Relaxed structures: PbSnO3/BaZr0.75Ge0.25O3 on NdScO3(001)

Each layer is strained to the substrate's lattice, and an alloy is one ordered cell. In a superlattice, the layers' middles were held while the interfaces relaxed.

Bulk PbSnO3, strained in its (001) plane, started from a⁻a⁻c⁻ tilts (PbSnO3), relaxed in r2SCAN:
{"group": "C2/c", "cell": {"a": 10.009, "b": 5.683, "c": 5.683, "beta": 124.13}, "sites": [["O", "4e", 0, 0.2924, 0.25], ["O", "8f", 0.2357, 0.0464, 0.1898], ["Pb", "4e", 0, 0.261, 0.75], ["Sn", "4d", 0.25, 0.25, 0.5]]}

Bulk BaZr0.75Ge0.25O3, strained in its (001) plane, started from a⁻a⁻c⁻ tilts (BaZr0.75Ge0.25O3), relaxed in r2SCAN:
{"group": "P4/m", "cell": {"a": 5.683, "c": 8.44}, "sites": [["Ba", "4i", 0, 0.5, 0.2587], ["Ge", "1d", 0.5, 0.5, 0.5], ["O", "2g", 0, 0, 0.2526], ["O", "2h", 0.5, 0.5, 0.262], ["O", "4j", 0.2065, 0.2942, 0], ["O", "4k", 0.2577, 0.7346, 0.5], ["Zr", "1a", 0, 0, 0], ["Zr", "1b", 0, 0, 0.5], ["Zr", "1c", 0.5, 0.5, 0]]}

A superlattice of the two layers (11 Ba, 3 Ge, 72 O, 13 Pb, 13 Sn and 8 Zr atoms), relaxed in r2SCAN:
120
Lattice="5.683 0 0 0 5.683 0 0.0001 0.0002 50.0591" pbc="T T T"
Zr 0.007 0.012 0.007
O 4.088 1.275 0.134
Sn 2.85 2.856 0.077
O 4.427 4.087 0.117
O 0.045 0.004 2.137
O 2.804 2.849 2.248
Ba 5.681 2.836 2.187
Ba 2.848 5.678 2.189
O 1.507 1.465 4.246
O 4.216 1.505 4.22
Ge 2.838 2.841 4.239
O 1.465 4.176 4.249
O 4.178 4.216 4.222
Zr 0.006 5.682 4.225
O 2.85 2.841 6.237
Ba 2.844 0 6.26
O 5.678 0.001 6.314
Ba 5.682 2.841 6.26
Zr 0 0 8.44
O 4.011 1.174 8.44
O 1.174 1.672 8.44
Zr 2.842 2.842 8.44
O 4.509 4.011 8.44
O 1.672 4.509 8.44
O 0 0 10.571
Ba 2.842 0 10.623
Ba 0 2.842 10.623
O 2.841 2.842 10.651
Zr 0 0 12.66
O 1.509 1.465 12.66
O 4.219 1.509 12.66
Ge 2.842 2.842 12.66
O 1.465 4.175 12.66
O 4.175 4.219 12.66
O 0 0 14.748
Ba 2.842 0 14.697
Ba 0 2.842 14.697
O 2.842 2.842 14.669
O 4.016 1.175 16.891
O 1.176 1.667 16.875
Zr 2.84 2.839 16.866
O 4.508 4.01 16.881
O 1.672 4.506 16.876
Zr 0.001 5.679 16.885
O 0.011 5.671 19.023
O 2.827 2.844 19.087
Ba 5.682 2.831 19.058
Ba 2.846 5.676 19.075
O 1.507 1.46 21.097
O 4.214 1.496 21.059
Ge 2.85 2.845 21.057
O 1.466 4.159 21.119
O 4.179 4.199 21.082
Zr 0.009 5.672 21.115
Pb 2.911 0.191 23.135
O 2.894 2.687 23.093
Ba 0.015 2.869 23.127
O 5.553 0.03 23.195
O 1.664 4.51 25.077
O 1.189 1.654 25.218
Sn 2.834 2.855 25.218
O 4.012 1.186 25.295
Sn 0.002 5.682 25.265
O 4.497 4.021 25.364
Pb 0.046 2.797 27.323
O 2.577 2.981 27.319
O 0.259 5.635 27.329
Pb 2.771 5.558 27.291
O 4.009 1.182 29.206
O 4.518 4.017 29.245
Sn 5.67 0.01 29.399
Sn 2.85 2.848 29.392
O 1.169 1.678 29.539
O 1.668 4.519 29.576
Pb 2.858 0.108 31.459
O 3.144 2.791 31.466
Pb 5.665 2.946 31.454
O 5.378 5.658 31.468
O 1.191 1.647 33.322
O 1.651 4.489 33.322
Sn 0 0 33.536
Sn 2.842 2.842 33.536
O 4.033 1.195 33.751
O 4.492 4.036 33.751
O 0.319 0.04 35.602
Pb 0.009 2.741 35.602
O 2.523 2.882 35.602
Pb 2.833 5.582 35.602
O 4.033 1.195 37.453
O 4.492 4.036 37.453
Sn 0 0 37.667
Sn 2.842 2.842 37.667
O 1.191 1.647 37.881
O 1.651 4.489 37.881
Pb 2.85 0.101 39.732
O 3.16 2.801 39.732
Pb 5.674 2.943 39.732
O 5.365 5.643 39.732
O 1.19 1.65 41.604
O 1.649 4.491 41.595
Sn 5.676 0.001 41.791
Sn 2.847 2.843 41.794
O 4.031 1.196 42
O 4.494 4.036 41.997
O 0.296 0.037 43.859
Pb 0.028 2.736 43.86
O 2.544 2.898 43.863
Pb 2.808 5.575 43.861
O 3.982 1.144 45.773
O 4.542 3.977 45.799
Sn 2.829 2.845 45.934
Sn 0.007 5.679 45.917
O 1.146 1.689 46.09
O 1.697 4.533 46.097
Pb 2.911 0.162 47.998
O 3.112 2.729 47.993
Pb 5.604 2.94 47.996
O 5.443 5.663 47.959
O 1.281 1.608 50.04
O 1.607 4.421 50.042
